Relaxed structures from a DFT study of interstitial H near the interface of amorphous HfO2 on amorphous InGaZnO4

They can include metastable forms and reference structures, such as a clean host or a free molecule. Learned potentials proposed many of the starting structures, and made any amorphous part.

A periodic cell (Ga20HHf40In20O160Zn20, charge +1), relaxed in r2SCAN:
261
Lattice="11 0 0 0 11 0 0 0 26.3517" pbc="T T T"
O 7.878 1.064 0.053
O 6.054 8.406 0.11
In 1.72 9.324 0.248
O 4.37 5.719 0.439
O 5.183 0.09 0.461
Ga 0.858 4.349 0.719
O 3.437 8.278 0.67
In 9.537 2.167 0.909
O 10.366 5.604 0.883
Zn 5.233 2.033 0.998
O 0.206 7.972 1.124
O 7.628 9.797 1.533
Zn 6.975 7.51 1.604
O 7.177 5.439 1.696
In 4.839 9.578 1.828
In 1.879 1.053 1.921
In 9.692 9.57 1.873
O 0.737 10.308 1.853
O 0.735 2.845 1.978
O 1.836 5.372 1.989
Zn 7.266 0.611 2.075
O 3.655 2.163 2.195
Ga 8.99 5.525 2.242
In 3.638 6.608 2.22
O 6.624 2.434 2.349
O 8.784 7.472 2.308
Ga 0.652 6.781 2.479
O 9.221 3.675 2.648
O 9.255 0.868 2.658
O 5.357 7.76 2.791
O 3.197 10.457 2.834
Zn 2.952 3.786 2.897
Zn 6.194 4.217 2.911
O 1.987 7.839 3.13
O 5.843 10.871 3.4
O 4.507 4.889 3.465
O 10.457 5.943 3.643
Ga 1.611 9.625 3.586
Zn 4.228 0.95 3.717
In 0.1 3.855 3.794
Zn 8.149 2.458 3.854
O 10.336 9.303 3.934
O 1.223 0.63 4.102
O 7.665 5.998 4.531
In 9.124 7.614 4.527
In 10.192 0.387 4.609
O 1.992 4.002 4.584
In 5.787 7.195 4.763
Ga 6.834 10.389 4.845
O 6.772 3.279 5.027
O 3.668 6.819 4.952
O 7.292 8.662 4.99
O 8.168 0.685 5.234
O 10.193 2.647 5.201
O 3.739 1.746 5.395
O 2.064 9.441 5.443
In 3.649 4.803 5.554
Ga 7.268 4.818 5.888
In 2.023 0.634 6.096
Zn 5.432 2.168 6.066
Ga 2.994 8.013 6.127
O 5.972 0.093 6.333
O 5.639 5.602 6.32
O 9.917 7.531 6.483
O 10.963 10.752 6.511
O 4.758 8.467 6.711
Zn 0.389 8.811 6.782
Ga 10.632 3.067 6.946
Ga 7.738 0.981 7.089
O 0.074 4.779 7.434
O 8.342 4.899 7.39
O 1.824 7.445 7.414
Ga 4.876 10.138 7.471
O 0.998 1.935 7.612
O 3.278 4.489 7.579
Ga 9.762 6.11 7.592
O 6.463 2.252 7.704
Zn 5.553 6.961 7.727
O 3.144 10.731 7.708
O 9.193 2.172 7.768
Zn 1.745 5.616 8.086
O 8.458 10.605 8.086
In 10.4 0.405 8.456
O 7.2 7.258 8.683
In 7.8 3.47 8.917
O 0.591 9.543 8.856
O 5.746 10.397 9.048
Zn 2.028 2.27 9.165
Ga 2.378 9.994 9.249
Ga 4.202 4.522 9.254
O 4.51 6.431 9.257
O 10.259 6.688 9.337
In 7.565 9.179 9.251
Zn 5.508 1.382 9.429
O 3.937 2.664 9.553
O 6.096 4.465 10.01
O 3.639 8.891 9.987
O 2.401 5.382 10.108
Ga 10.903 8.34 10.097
O 2.164 0.46 10.29
O 7.179 1.956 10.271
O 10.092 0.94 10.431
In 6.326 6.581 10.545
Ga 3.151 7.131 10.531
O 9.031 3.967 10.573
O 9.27 9.04 10.612
Ga 9.635 5.691 10.773
O 1.331 2.735 10.952
O 1.398 7.88 11.099
O 6.492 8.758 11.091
Ga 4.92 9.829 11.085
In 8.293 0.623 11.345
O 5.086 0.654 11.309
Zn 0.656 0.598 11.56
In 3.409 1.815 11.563
Ga 1.707 4.39 11.62
O 8.177 6.416 11.617
Zn 6.75 3.317 11.692
O 0.006 5.204 11.899
O 4.535 6.73 11.878
O 3.484 3.893 12.151
In 9.869 3.2 12.411
In 8.557 8.43 12.544
O 0.295 9.942 12.565
O 4.214 9.387 12.758
O 7.934 2.152 12.877
Ga 4.456 5.208 12.877
Ga 1.058 8.318 12.98
O 8.097 10.496 13.035
O 6.18 4.506 13.135
O 10.784 1.554 13.221
O 2.674 0.977 13.313
O 10.384 7.464 13.33
O 1.998 6.664 13.51
Zn 5.49 8.207 13.454
O 1.169 3.897 13.588
Zn 7.752 5.77 13.658
O 7.194 7.6 13.836
Zn 10.252 10.702 13.932
O 9.387 4.586 13.964
Hf 0.216 5.699 14.086
Zn 3.294 10.281 14.149
Hf 1.466 2.094 14.429
Hf 7.445 0.979 14.616
O 4.266 5.519 14.706
O 1.848 8.829 14.756
O 5.714 2.264 15.066
Hf 2.987 7.099 15.307
O 4.674 8.21 15.304
Hf 5.675 4.239 15.382
O 8.977 10.887 15.4
O 0.68 0.295 15.486
O 7.35 5.212 15.646
O 8.5 2.388 15.692
O 2.975 2.697 15.743
O 6.102 10.834 15.706
O 10.252 6.035 15.875
O 0.253 2.758 16.004
O 1.726 5.51 15.956
O 3.364 10.746 16.04
Hf 9.171 4.314 16.168
Hf 10.032 1.171 16.544
Hf 4.53 1.286 16.496
Hf 5.804 9.059 16.746
Hf 1.302 9.748 16.709
O 7.479 8.073 16.929
O 2.359 7.854 17.148
O 10.766 8.292 17.136
Hf 1.86 3.572 17.289
O 5.376 4.306 17.323
Hf 0.574 6.45 17.47
O 10.884 4.377 17.634
O 10.529 10.671 17.829
O 8.294 4.647 17.94
O 5.047 7.409 17.892
O 5.836 1.478 18.03
Hf 6.706 6.132 18.148
Hf 9.007 8.769 18.14
O 3.443 2.31 18.181
O 9.381 2.008 18.283
O 2.254 10.335 18.329
O 5.105 9.92 18.519
O 7.967 10.446 18.549
O 2.123 5.207 18.578
O 1.096 2.274 18.835
Hf 3.537 8.507 19.017
Hf 5.197 3.229 19.137
O 8.094 7.203 19.194
Hf 9.789 3.82 19.272
O 10.57 6.151 19.317
Hf 9.648 0.445 19.64
H 1.108 2.948 19.566
Hf 6.313 0.257 19.737
Hf 2.626 0.827 19.716
O 5.818 5.303 19.693
O 1.636 7.817 19.693
O 9.951 8.969 19.968
O 6.831 2.519 20.144
O 4.549 1.286 20.356
Hf 1.374 5.82 20.392
O 8.618 4.799 20.533
O 0.505 0.197 20.586
O 4.245 7.596 20.648
O 3.017 9.947 20.605
O 0.467 4.018 20.665
O 9.684 2.237 20.757
O 4.148 3.83 20.784
O 8.094 0.192 20.925
Hf 9.234 6.708 20.92
Hf 0.749 9.154 21.057
O 2.25 1.996 21.393
O 5.974 9.935 21.432
Hf 4.662 5.722 21.595
Hf 7.528 3.541 21.734
O 0.141 7.034 21.752
Hf 0.352 2.218 21.915
O 7.888 7.843 21.859
O 2.535 5.95 21.998
Hf 4.112 2.354 22.339
O 6.505 5.207 22.277
Hf 4.176 9.23 22.264
Hf 7.88 9.793 22.398
O 2.068 8.706 22.588
O 10.074 9.566 22.559
O 4.023 0.235 22.837
O 6.149 2.428 22.864
O 8.946 5.653 22.856
O 5.08 7.39 23.081
O 4.139 4.299 23.213
O 8.705 2.901 23.257
O 0.6 0.813 23.455
O 0.397 3.407 23.518
Hf 1.52 6.987 23.472
Hf 7.235 6.73 23.563
O 8.508 0.121 24.006
O 7.238 8.772 24.113
O 3.247 2.127 24.295
Hf 9.671 4.435 24.354
Hf 10.381 10.417 24.389
O 3.956 9.271 24.503
O 6.112 0.317 24.562
Hf 7.298 2.005 24.584
O 0.083 6.029 24.6
O 2.942 6.353 24.706
Hf 4.114 0.247 24.871
O 5.879 5.845 24.884
O 0.607 8.631 24.886
Hf 1.193 2.066 25.016
Hf 3.99 4.36 25.187
O 8.476 6.353 25.257
Hf 4.574 7.428 25.327
O 8.216 3.623 25.606
O 5.553 3.067 25.723
Hf 7.256 10.033 25.794
O 10.783 0.805 25.918
O 10.727 3.345 25.921
Hf 10.142 7.277 25.876
O 9.288 9.253 25.901
O 2.245 3.697 26.01
O 2.37 0.396 26.111
Zn 6.839 4.844 26.252

A periodic cell (Ga20HHf40In20O160Zn20, charge +1), relaxed in r2SCAN:
261
Lattice="11 0 0 0 11 0 0 0 26.3517" pbc="T T T"
O 7.881 1.053 0.054
O 6.057 8.394 0.107
In 1.725 9.309 0.256
O 4.38 5.707 0.433
O 5.189 0.08 0.459
Ga 0.864 4.339 0.724
O 3.445 8.267 0.667
In 9.539 2.158 0.912
O 10.366 5.585 0.882
Zn 5.239 2.025 1.001
O 0.208 7.956 1.131
O 7.627 9.787 1.534
Zn 6.978 7.499 1.604
O 7.181 5.427 1.696
In 4.844 9.57 1.83
In 1.882 1.044 1.93
In 9.693 9.558 1.875
O 0.74 10.297 1.853
O 0.74 2.837 1.981
O 1.841 5.367 1.988
Zn 7.271 0.603 2.079
O 3.66 2.156 2.196
Ga 8.993 5.515 2.246
In 3.646 6.597 2.212
O 8.786 7.463 2.309
O 6.63 2.426 2.351
Ga 0.662 6.775 2.491
O 9.26 0.852 2.654
O 9.224 3.664 2.65
O 5.361 7.752 2.79
O 3.201 10.449 2.834
Zn 2.96 3.777 2.905
Zn 6.197 4.209 2.92
O 1.998 7.835 3.129
O 5.845 10.864 3.401
O 4.509 4.889 3.467
O 10.46 5.934 3.644
Ga 1.614 9.618 3.589
Zn 4.232 0.942 3.72
In 0.104 3.847 3.796
Zn 8.149 2.453 3.862
O 10.34 9.295 3.935
O 1.224 0.626 4.1
O 7.665 5.996 4.53
In 9.123 7.61 4.528
In 10.192 0.383 4.606
O 1.995 4.001 4.585
In 5.786 7.196 4.765
Ga 6.834 10.389 4.85
O 6.765 3.284 5.021
O 3.669 6.824 4.959
O 7.292 8.662 4.99
O 8.166 0.691 5.23
O 10.193 2.644 5.201
O 3.736 1.743 5.393
O 2.063 9.441 5.445
In 3.646 4.81 5.561
Ga 7.265 4.819 5.889
In 2.02 0.635 6.098
Zn 5.425 2.173 6.068
Ga 2.996 8.016 6.136
O 5.97 0.098 6.334
O 5.638 5.607 6.323
O 9.918 7.533 6.48
O 10.961 10.757 6.506
O 4.759 8.474 6.716
Zn 0.388 8.815 6.78
Ga 10.63 3.07 6.947
Ga 7.734 0.989 7.088
O 0.074 4.783 7.43
O 8.339 4.903 7.389
O 1.822 7.449 7.417
Ga 4.874 10.146 7.476
O 0.995 1.939 7.613
O 3.275 4.497 7.584
Ga 9.761 6.113 7.589
O 6.461 2.264 7.699
Zn 5.553 6.966 7.731
O 3.14 10.735 7.711
O 9.188 2.179 7.766
Zn 1.74 5.622 8.094
O 8.454 10.609 8.077
In 10.396 0.411 8.451
O 7.199 7.268 8.686
O 0.588 9.555 8.845
In 7.797 3.479 8.919
O 5.744 10.413 9.051
Zn 2.023 2.281 9.168
Ga 4.196 4.533 9.263
O 4.509 6.44 9.26
O 10.255 6.693 9.331
In 7.56 9.19 9.253
Ga 2.373 10.003 9.256
Zn 5.499 1.395 9.433
O 3.932 2.675 9.555
O 6.093 4.475 10.016
O 3.641 8.904 9.99
O 2.397 5.395 10.11
Ga 10.895 8.349 10.078
O 2.159 0.472 10.291
O 7.172 1.968 10.269
O 10.086 0.951 10.423
Ga 3.15 7.144 10.534
O 9.033 3.977 10.568
In 6.326 6.592 10.55
O 9.268 9.048 10.606
Ga 9.634 5.701 10.773
O 1.331 2.752 10.954
O 1.393 7.904 11.074
O 6.488 8.77 11.092
Ga 4.918 9.844 11.09
In 8.291 0.64 11.343
O 5.076 0.67 11.314
Zn 0.649 0.62 11.558
In 3.399 1.832 11.571
Ga 1.705 4.408 11.63
O 8.178 6.428 11.619
Zn 6.739 3.331 11.696
O 0.003 5.219 11.903
O 4.54 6.746 11.881
O 3.49 3.911 12.143
In 9.863 3.217 12.411
In 8.561 8.441 12.543
O 0.296 9.96 12.559
O 4.215 9.407 12.766
O 7.92 2.166 12.875
Ga 4.453 5.226 12.884
Ga 1.058 8.333 12.958
O 8.083 10.505 13.024
O 6.177 4.522 13.146
O 10.772 1.564 13.212
O 2.655 1.01 13.326
O 10.386 7.488 13.339
O 2.009 6.697 13.457
Zn 5.497 8.227 13.453
O 1.177 3.92 13.589
Zn 7.753 5.784 13.675
O 7.2 7.614 13.839
Zn 10.251 10.712 13.926
O 9.385 4.593 13.963
Hf 0.22 5.726 14.097
Zn 3.284 10.314 14.144
Hf 1.439 2.122 14.446
Hf 7.425 0.979 14.605
O 4.248 5.52 14.714
O 1.844 8.855 14.746
O 5.669 2.267 15.067
Hf 2.982 7.138 15.275
O 4.702 8.212 15.307
Hf 5.664 4.244 15.386
O 8.966 10.88 15.382
O 0.673 0.314 15.506
O 8.453 2.368 15.694
O 7.342 5.211 15.662
O 6.097 10.841 15.713
O 2.904 2.638 15.819
O 1.65 5.637 15.847
O 10.189 6.035 15.878
O 0.14 2.786 15.959
O 3.363 10.732 16.047
Hf 9.172 4.284 16.151
Hf 10.008 1.153 16.542
Hf 4.529 1.271 16.513
Hf 5.831 9.054 16.742
Hf 1.314 9.753 16.708
O 7.508 8.069 16.919
O 2.392 7.875 17.148
O 10.784 8.283 17.126
O 5.385 4.309 17.331
Hf 1.785 3.421 17.42
Hf 0.56 6.427 17.412
O 10.866 4.373 17.628
O 10.502 10.642 17.83
O 8.294 4.597 17.947
O 5.085 7.425 17.905
O 5.858 1.485 18.035
Hf 6.716 6.12 18.129
Hf 9.026 8.763 18.135
O 3.476 2.294 18.229
O 9.327 1.978 18.28
O 2.257 10.337 18.336
O 5.108 9.941 18.508
O 2.102 5.186 18.551
O 7.961 10.424 18.563
O 1.066 2.17 18.777
Hf 3.556 8.551 19.001
Hf 5.223 3.233 19.144
Hf 9.777 3.769 19.23
O 8.123 7.175 19.18
O 10.605 6.147 19.327
Hf 9.646 0.434 19.634
Hf 6.311 0.267 19.741
Hf 2.59 0.875 19.679
O 5.846 5.304 19.694
O 1.642 7.871 19.689
O 9.96 8.962 19.978
H 1.18 3.447 20.067
O 6.857 2.527 20.156
Hf 1.433 5.96 20.34
O 4.558 1.296 20.367
O 8.692 4.767 20.549
O 0.49 0.191 20.627
O 0.584 3.991 20.633
O 4.217 7.58 20.628
O 3.016 9.965 20.611
O 9.73 2.234 20.754
O 4.154 3.836 20.779
O 8.103 0.195 20.934
Hf 9.249 6.697 20.904
Hf 0.74 9.176 21.092
O 2.246 2.002 21.404
O 5.98 9.922 21.431
Hf 4.669 5.724 21.593
Hf 7.544 3.547 21.746
O 0.151 7.023 21.75
O 7.909 7.832 21.86
Hf 0.356 2.086 21.953
O 2.534 5.939 21.996
Hf 4.124 2.349 22.33
O 6.515 5.208 22.269
Hf 4.168 9.237 22.254
Hf 7.878 9.782 22.395
O 2.07 8.692 22.597
O 10.089 9.556 22.572
O 4.029 0.232 22.838
O 6.157 2.429 22.867
O 8.949 5.625 22.862
O 5.08 7.383 23.069
O 4.149 4.295 23.21
O 8.713 2.87 23.258
O 0.639 0.746 23.481
O 0.393 3.347 23.51
Hf 1.526 6.965 23.476
Hf 7.247 6.721 23.562
O 8.513 0.101 24.011
O 7.24 8.762 24.111
O 3.255 2.122 24.296
Hf 9.683 4.404 24.35
Hf 10.375 10.384 24.419
O 3.96 9.265 24.5
O 6.115 0.306 24.559
Hf 7.299 1.994 24.586
O 0.09 6.001 24.6
O 2.949 6.34 24.707
Hf 4.118 0.24 24.872
O 5.885 5.837 24.876
O 0.609 8.606 24.897
Hf 1.207 2.05 25.033
Hf 3.998 4.347 25.183
O 8.478 6.35 25.259
Hf 4.582 7.42 25.318
O 8.222 3.614 25.602
O 5.561 3.056 25.722
Hf 7.255 10.023 25.796
O 10.781 0.791 25.92
O 10.737 3.329 25.925
Hf 10.15 7.25 25.882
O 9.288 9.231 25.911
O 2.251 3.685 26.012
O 2.374 0.388 26.116
Zn 6.846 4.84 26.249

A periodic cell (Ga20HHf40In20O160Zn20, net moment 1 μB), relaxed in r2SCAN:
261
Lattice="11 0 0 0 11 0 0 0 26.3517" pbc="T T T"
O 7.897 1.039 0.05
O 6.07 8.375 0.088
In 1.724 9.287 0.268
O 4.367 5.689 0.401
O 5.169 0.074 0.472
Ga 0.867 4.334 0.707
O 3.454 8.248 0.66
O 10.342 5.561 0.827
In 9.544 2.161 0.925
Zn 5.231 2.037 1.008
O 0.225 7.927 1.118
O 7.615 9.783 1.52
Zn 6.978 7.49 1.604
O 7.174 5.423 1.695
In 4.847 9.56 1.847
O 0.731 10.282 1.841
In 1.866 1.033 1.932
In 9.685 9.56 1.875
O 0.729 2.832 1.961
O 1.837 5.363 1.967
Zn 7.275 0.601 2.084
O 3.647 2.146 2.185
Ga 8.997 5.508 2.213
In 3.657 6.569 2.212
O 6.638 2.425 2.331
O 8.798 7.462 2.271
Ga 0.678 6.773 2.498
O 9.27 0.825 2.638
O 9.221 3.655 2.641
O 5.363 7.741 2.784
O 3.192 10.438 2.825
Zn 2.962 3.761 2.917
Zn 6.22 4.203 2.965
O 2.013 7.834 3.12
O 4.505 4.886 3.445
O 5.838 10.863 3.394
O 10.454 5.929 3.615
Ga 1.607 9.612 3.595
Zn 4.218 0.932 3.721
In 0.099 3.841 3.793
Zn 8.161 2.454 3.882
O 10.349 9.281 3.926
O 1.216 0.617 4.089
O 7.659 6.003 4.516
In 9.122 7.603 4.519
In 10.186 0.371 4.611
O 1.988 4.011 4.578
In 5.78 7.21 4.777
Ga 6.826 10.398 4.851
O 6.75 3.307 4.994
O 3.663 6.814 4.962
O 7.298 8.672 4.966
O 8.155 0.708 5.216
O 10.178 2.639 5.194
O 3.72 1.743 5.383
O 2.061 9.436 5.445
In 3.653 4.797 5.569
Ga 7.265 4.83 5.886
In 2.01 0.636 6.103
Zn 5.403 2.192 6.07
Ga 2.993 8.01 6.141
O 5.96 0.107 6.33
O 5.641 5.617 6.328
O 9.921 7.534 6.47
O 10.956 10.758 6.506
O 4.76 8.478 6.709
Zn 0.385 8.818 6.789
Ga 10.621 3.074 6.944
Ga 7.725 1.001 7.086
O 0.074 4.788 7.416
O 8.337 4.911 7.385
O 1.821 7.457 7.43
Ga 4.869 10.15 7.476
O 0.984 1.942 7.618
O 3.269 4.498 7.597
Ga 9.76 6.117 7.585
O 6.451 2.276 7.691
Zn 5.556 6.973 7.739
O 3.134 10.735 7.715
O 9.178 2.188 7.767
Zn 1.736 5.624 8.097
O 8.451 10.61 8.058
In 10.384 0.422 8.46
O 7.199 7.28 8.697
O 0.581 9.565 8.848
In 7.783 3.494 8.919
O 5.737 10.42 9.054
Zn 2.016 2.288 9.171
Ga 4.19 4.539 9.273
O 4.503 6.453 9.266
O 10.258 6.691 9.329
In 7.561 9.206 9.263
Ga 2.368 10.008 9.261
Zn 5.487 1.398 9.43
O 3.925 2.674 9.562
O 6.079 4.486 10.03
O 3.637 8.914 10.005
O 2.396 5.399 10.122
Ga 10.892 8.347 10.072
O 2.152 0.474 10.304
O 7.153 1.985 10.271
O 10.055 0.96 10.439
Ga 3.146 7.15 10.54
O 9.029 3.982 10.567
In 6.324 6.601 10.555
O 9.27 9.044 10.618
Ga 9.633 5.704 10.774
O 1.323 2.753 10.964
O 1.389 7.913 11.076
O 6.488 8.779 11.111
Ga 4.915 9.848 11.1
In 8.243 0.623 11.341
O 5.08 0.672 11.329
Zn 0.627 0.629 11.554
In 3.395 1.83 11.575
Ga 1.702 4.41 11.636
O 8.178 6.426 11.631
Zn 6.712 3.326 11.701
O 0 5.223 11.909
O 4.54 6.756 11.893
O 3.493 3.912 12.143
In 9.838 3.208 12.401
In 8.561 8.442 12.551
O 0.305 9.98 12.582
O 4.215 9.412 12.782
O 7.898 2.157 12.888
Ga 4.447 5.23 12.883
Ga 1.051 8.342 12.954
O 8.107 10.507 13.057
O 10.77 1.578 13.226
O 6.169 4.519 13.157
O 2.666 1.03 13.348
O 10.387 7.496 13.354
O 2.01 6.713 13.451
Zn 5.5 8.229 13.459
O 1.199 3.936 13.597
Zn 7.762 5.783 13.67
O 7.201 7.616 13.851
Zn 10.227 10.73 13.928
O 9.391 4.587 13.968
Hf 0.217 5.729 14.098
Zn 3.269 10.323 14.141
Hf 1.429 2.138 14.448
Hf 7.428 0.982 14.625
O 4.245 5.521 14.72
O 1.84 8.867 14.753
O 5.657 2.265 15.076
Hf 2.979 7.144 15.264
O 4.711 8.21 15.326
Hf 5.671 4.249 15.372
O 8.968 10.896 15.415
O 0.671 0.333 15.525
O 7.345 5.207 15.643
O 8.442 2.374 15.72
O 6.091 10.844 15.733
O 2.889 2.626 15.848
O 1.642 5.664 15.826
O 10.187 6.037 15.885
O 0.123 2.81 15.952
O 3.355 10.73 16.053
Hf 9.171 4.294 16.168
Hf 4.514 1.264 16.508
Hf 10.011 1.177 16.572
Hf 1.303 9.756 16.695
Hf 5.837 9.049 16.757
O 7.51 8.054 16.942
O 2.395 7.876 17.145
O 10.788 8.292 17.118
O 5.412 4.306 17.333
Hf 0.571 6.432 17.409
Hf 1.754 3.388 17.451
O 10.864 4.371 17.643
O 10.483 10.636 17.832
O 8.293 4.644 17.947
O 5.087 7.432 17.935
O 5.866 1.503 18.037
Hf 9.037 8.783 18.138
Hf 6.737 6.13 18.179
O 9.325 1.99 18.316
O 3.475 2.282 18.255
O 2.254 10.306 18.341
O 2.078 5.191 18.527
O 5.097 9.961 18.512
O 7.946 10.427 18.563
O 1.031 2.044 18.684
Hf 3.532 8.546 18.989
Hf 5.248 3.217 19.087
O 8.111 7.218 19.222
Hf 9.829 3.782 19.283
O 10.579 6.197 19.303
Hf 6.321 0.259 19.745
Hf 9.678 0.431 19.656
Hf 2.55 0.861 19.665
O 5.812 5.288 19.73
O 1.664 7.838 19.708
O 9.982 9.046 19.964
O 6.819 2.558 20.194
Hf 1.373 5.838 20.345
O 4.562 1.333 20.401
O 3.899 3.993 20.548
O 8.621 4.784 20.498
O 0.553 0.234 20.622
O 4.26 7.637 20.646
O 3.012 9.972 20.616
H 3.045 3.544 20.722
O 0.432 4.081 20.707
O 9.693 2.234 20.786
O 8.102 0.195 20.928
Hf 9.256 6.669 20.911
Hf 0.785 9.172 21.058
O 2.32 2.127 21.365
O 5.985 9.933 21.435
Hf 4.665 5.802 21.598
Hf 7.587 3.563 21.766
O 0.146 7.052 21.75
Hf 0.393 2.28 21.875
O 7.932 7.819 21.87
O 2.544 5.966 21.966
Hf 4.185 9.21 22.243
O 6.49 5.188 22.27
Hf 4.19 2.196 22.399
Hf 7.912 9.778 22.391
O 2.087 8.704 22.598
O 10.093 9.573 22.552
O 8.93 5.567 22.831
O 4.029 0.204 22.868
O 6.188 2.404 22.868
O 5.089 7.36 23.044
O 4.134 4.219 23.114
O 8.726 2.877 23.303
O 0.628 0.822 23.43
O 0.415 3.406 23.522
Hf 1.519 6.977 23.452
Hf 7.254 6.705 23.556
O 8.516 0.09 24.008
O 7.238 8.753 24.094
O 3.305 2.088 24.326
Hf 9.676 4.422 24.391
Hf 10.408 10.415 24.378
O 3.982 9.23 24.495
O 6.114 0.306 24.577
Hf 7.319 1.988 24.612
O 0.086 6.025 24.582
O 2.966 6.309 24.649
Hf 4.121 0.185 24.935
O 5.883 5.812 24.858
O 0.619 8.62 24.883
Hf 1.196 2.045 25.003
Hf 3.982 4.327 25.116
O 8.493 6.344 25.218
Hf 4.583 7.388 25.341
O 8.215 3.615 25.639
O 5.558 3.065 25.718
Hf 7.275 10.008 25.785
O 10.794 0.791 25.898
O 10.737 3.31 25.912
Hf 10.15 7.268 25.872
O 9.302 9.24 25.892
O 2.248 3.695 25.97
O 2.369 0.36 26.114
Zn 6.78 4.794 26.276
